Relaxed structures from a DFT study of C on Si's site at the coherent twin boundary on (111) in SiC (F-43m)

They can include metastable forms and reference structures, such as a clean host or a free molecule. Learned potentials proposed many of the starting structures, and made any amorphous part.

A guest at one site (C169Si167), relaxed in r2SCAN:
336
Lattice="9.2414 -5.3355 0 0 10.671 0 0 0 35.2273" pbc="T T T"
Si 7.738 -2.703 0
Si 3.033 -0.014 0
Si 1.505 2.633 0
Si 7.714 2.717 0
Si 6.21 5.322 0
Si 1.529 8.052 0
C 0.001 0 1.67
C 4.623 -2.668 1.877
C 7.702 -2.666 1.877
C 3.082 0 1.877
C 6.162 0 1.876
C 1.541 2.669 1.877
C 4.62 2.667 1.877
C 7.701 2.667 1.877
C 0.001 5.337 1.877
C 3.081 5.336 1.876
C 6.16 5.335 1.877
C 1.542 8.003 1.877
Si 6.163 -3.557 2.502
Si 1.525 -0.88 2.451
Si 4.621 -0.889 2.501
Si 7.702 -0.889 2.501
Si 0.001 1.761 2.451
Si 3.08 1.778 2.501
Si 6.162 1.779 2.501
Si 1.54 4.446 2.501
Si 4.622 4.446 2.501
Si 7.718 4.456 2.451
Si 0.001 7.116 2.502
Si 3.081 7.115 2.501
C 6.161 -3.556 4.387
C 1.526 -0.88 4.355
C 4.62 -0.887 4.386
C 7.701 -0.891 4.386
C 0.001 1.761 4.355
C 3.082 1.779 4.387
C 6.163 1.779 4.386
C 1.542 4.445 4.386
C 4.622 4.448 4.386
C 7.717 4.455 4.355
C 0.001 7.114 4.387
C 3.079 7.115 4.386
Si 7.704 -4.447 5.002
Si 3.073 -1.774 4.998
Si 6.16 -1.778 5.013
Si 1.538 0.888 5.002
Si 4.622 0.891 5.013
Si 7.703 0.888 5.013
Si 0.001 3.548 4.998
Si 3.083 3.557 5.013
Si 6.17 3.562 4.998
Si 1.54 6.224 5.013
Si 4.621 6.227 5.013
Si 0.001 8.896 5.002
C 7.703 -4.447 6.892
C 3.075 -1.775 6.89
C 6.16 -1.778 6.899
C 1.539 0.889 6.892
C 4.622 0.89 6.899
C 7.702 0.889 6.899
C 0 3.551 6.89
C 3.082 3.558 6.899
C 6.167 3.561 6.89
C 1.54 6.224 6.899
C 4.62 6.226 6.899
C 0 8.894 6.892
Si 4.618 -2.665 7.528
Si 7.701 -2.669 7.528
Si 0 0 7.528
Si 3.079 0.002 7.528
Si 6.161 0 7.532
Si 1.541 2.666 7.528
Si 4.624 2.67 7.528
Si 7.703 2.669 7.528
Si 0 5.332 7.528
Si 3.081 5.336 7.532
Si 6.163 5.337 7.528
Si 1.539 8.004 7.528
C 4.619 -2.666 9.422
C 7.701 -2.668 9.423
C 0 0.001 9.423
C 3.08 0.001 9.423
C 6.161 0.001 9.425
C 1.54 2.668 9.423
C 4.622 2.669 9.422
C 7.702 2.669 9.423
C 0 5.334 9.422
C 3.08 5.336 9.425
C 6.161 5.336 9.423
C 1.539 8.004 9.423
Si 7.701 -4.446 10.051
Si 3.079 -1.777 10.051
Si 6.16 -1.778 10.05
Si 1.54 0.89 10.051
Si 4.621 0.89 10.05
Si 7.701 0.889 10.05
Si 0 3.556 10.051
Si 3.081 3.557 10.05
Si 6.162 3.558 10.051
Si 1.54 6.225 10.05
Si 4.62 6.226 10.05
Si 0 8.893 10.051
C 7.701 -4.446 11.939
C 3.08 -1.778 11.939
C 6.16 -1.778 11.939
C 1.54 0.89 11.939
C 4.62 0.89 11.939
C 7.701 0.89 11.939
C 0 3.557 11.939
C 3.08 3.557 11.939
C 6.161 3.558 11.939
C 1.539 6.225 11.939
C 4.62 6.226 11.939
C 0 8.893 11.939
Si 6.16 -3.556 12.568
Si 1.54 -0.889 12.569
Si 4.62 -0.889 12.568
Si 7.701 -0.889 12.568
Si -0.001 1.779 12.569
Si 3.08 1.779 12.568
Si 6.161 1.779 12.568
Si 1.54 4.447 12.568
Si 4.62 4.447 12.568
Si 7.701 4.447 12.569
Si -0.001 7.115 12.568
Si 3.08 7.115 12.568
C 6.16 -3.556 14.457
C 1.539 -0.889 14.457
C 4.62 -0.889 14.457
C 7.7 -0.889 14.457
C -0.001 1.779 14.457
C 3.08 1.779 14.457
C 6.16 1.779 14.457
C 1.539 4.447 14.457
C 4.62 4.447 14.457
C 7.7 4.447 14.457
C -0.001 7.115 14.457
C 3.08 7.115 14.457
Si 4.62 -2.667 15.086
Si 7.7 -2.667 15.086
Si -0.001 0.001 15.087
Si 3.08 0.001 15.086
Si 6.16 0.001 15.086
Si 1.539 2.668 15.086
Si 4.62 2.668 15.086
Si 7.7 2.668 15.086
Si -0.001 5.336 15.086
Si 3.08 5.336 15.086
Si 6.16 5.336 15.086
Si 1.539 8.004 15.086
C 9.24 -5.335 16.975
C 4.62 -2.667 16.975
C 7.7 -2.667 16.975
C 3.079 0.001 16.975
C 6.16 0.001 16.975
C 9.24 0.001 16.975
C 1.539 2.668 16.975
C 4.62 2.668 16.975
C 7.7 2.668 16.975
C 3.079 5.336 16.975
C 6.16 5.336 16.975
C 1.539 8.004 16.975
Si 7.7 -4.446 17.604
Si 3.079 -1.778 17.604
Si 6.16 -1.778 17.604
Si 9.24 -1.778 17.604
Si 1.539 0.89 17.604
Si 4.62 0.89 17.604
Si 7.7 0.89 17.604
Si 3.079 3.558 17.604
Si 6.16 3.558 17.604
Si 9.24 3.558 17.604
Si 1.539 6.225 17.604
Si 4.62 6.225 17.604
C 7.7 -4.446 19.493
C 3.079 -1.778 19.493
C 6.16 -1.778 19.493
C 9.24 -1.778 19.493
C 1.539 0.89 19.493
C 4.62 0.89 19.493
C 7.7 0.89 19.493
C 3.079 3.558 19.493
C 6.16 3.558 19.493
C 9.24 3.558 19.493
C 1.539 6.225 19.493
C 4.62 6.225 19.493
Si 6.16 -3.557 20.123
Si 9.24 -3.556 20.122
Si 1.539 -0.889 20.122
Si 4.62 -0.889 20.122
Si 7.7 -0.889 20.122
Si 3.079 1.779 20.123
Si 6.16 1.779 20.122
Si 9.24 1.779 20.123
Si 1.539 4.447 20.122
Si 4.62 4.447 20.122
Si 7.7 4.447 20.122
Si 3.079 7.115 20.122
C 6.16 -3.557 22.012
C 9.24 -3.557 22.011
C 1.539 -0.889 22.011
C 4.62 -0.889 22.011
C 7.7 -0.889 22.011
C 3.079 1.779 22.012
C 6.16 1.779 22.011
C 9.24 1.779 22.012
C 1.539 4.447 22.011
C 4.62 4.447 22.011
C 7.7 4.447 22.011
C 3.079 7.114 22.011
Si 9.24 -5.335 22.64
Si 4.62 -2.667 22.64
Si 7.7 -2.667 22.64
Si 3.079 0 22.64
Si 6.16 0 22.64
Si 9.24 0 22.64
Si 1.539 2.668 22.64
Si 4.62 2.668 22.64
Si 7.7 2.668 22.64
Si 3.079 5.336 22.64
Si 6.16 5.336 22.64
Si 1.539 8.004 22.64
C 4.62 -2.668 24.528
C 7.701 -2.667 24.529
C -0.001 0 24.528
C 3.08 0 24.529
C 6.16 0 24.528
C 1.539 2.668 24.529
C 4.62 2.668 24.528
C 7.7 2.668 24.529
C -0.001 5.336 24.528
C 3.08 5.336 24.528
C 6.16 5.335 24.529
C 1.54 8.004 24.529
Si 7.7 -4.446 25.162
Si 3.081 -1.779 25.163
Si 6.16 -1.778 25.162
Si 1.54 0.89 25.162
Si 4.62 0.89 25.162
Si 7.701 0.89 25.162
Si -0.001 3.558 25.163
Si 3.08 3.557 25.162
Si 6.16 3.557 25.163
Si 1.54 6.225 25.162
Si 4.62 6.225 25.162
Si -0.001 8.893 25.162
C 7.701 -4.446 27.056
C 3.082 -1.779 27.058
C 6.161 -1.778 27.056
C 1.54 0.89 27.056
C 4.62 0.889 27.056
C 7.701 0.89 27.056
C 0 3.559 27.058
C 3.08 3.557 27.056
C 6.159 3.556 27.058
C 1.54 6.225 27.056
C 4.621 6.225 27.056
C 0 8.893 27.056
Si 4.624 -2.669 27.686
Si 7.701 -2.667 27.684
Si 0 0 27.682
Si 3.081 0 27.684
Si 6.161 0 27.682
Si 1.54 2.668 27.684
Si 4.617 2.666 27.686
Si 7.701 2.668 27.684
Si 0 5.339 27.686
Si 3.08 5.336 27.682
Si 6.16 5.336 27.684
Si 1.54 8.003 27.684
C 4.628 -2.672 29.577
C 7.703 -2.666 29.572
C 0 0 29.569
C 3.081 -0.002 29.572
C 6.161 0 29.568
C 1.539 2.669 29.572
C 4.614 2.664 29.577
C 7.7 2.669 29.572
C 0 5.344 29.577
C 3.081 5.336 29.568
C 6.161 5.334 29.572
C 1.542 8.004 29.572
Si 6.171 -3.563 30.21
Si 1.54 -0.889 30.198
Si 4.623 -0.891 30.199
Si 7.702 -0.886 30.199
Si 0 1.779 30.198
Si 3.07 1.773 30.21
Si 6.158 1.778 30.199
Si 1.54 4.45 30.199
Si 4.618 4.444 30.199
Si 7.701 4.447 30.198
Si 0 7.126 30.21
Si 3.084 7.113 30.199
C 6.183 -3.569 32.11
C 1.542 -0.89 32.082
C 4.626 -0.894 32.085
C 7.703 -0.883 32.085
C 0 1.78 32.082
C 3.059 1.766 32.11
C 6.155 1.777 32.085
C 4.617 4.442 32.085
C 7.7 4.446 32.082
C 1.539 4.453 32.085
C 0 7.139 32.11
C 3.087 7.113 32.085
Si 7.738 -4.467 32.743
Si 3.083 -1.78 32.71
Si 6.17 -1.783 32.714
Si 1.505 0.869 32.743
Si 4.613 0.884 32.714
Si 7.702 0.899 32.714
Si 0.001 3.56 32.71
Si 3.072 3.552 32.714
Si 6.159 3.556 32.71
Si 1.541 6.235 32.714
Si 4.63 6.22 32.714
Si 0.001 8.934 32.743
C 3.089 -1.783 34.594
C 6.184 -1.8 34.596
C 4.592 0.881 34.596
C 7.709 0.92 34.596
C 3.059 3.536 34.596
C 0.001 3.566 34.594
C 6.154 3.553 34.594
C 4.651 6.216 34.596
C 1.534 6.255 34.596
C 7.868 -4.542 34.661
C 1.374 0.793 34.661
C 0.001 9.085 34.661
Si 4.631 -2.673 35.22
C 0.001 0 35.221
Si 6.162 0 35.222
Si 4.612 2.663 35.22
Si 0.001 5.346 35.22
Si 3.081 5.336 35.222
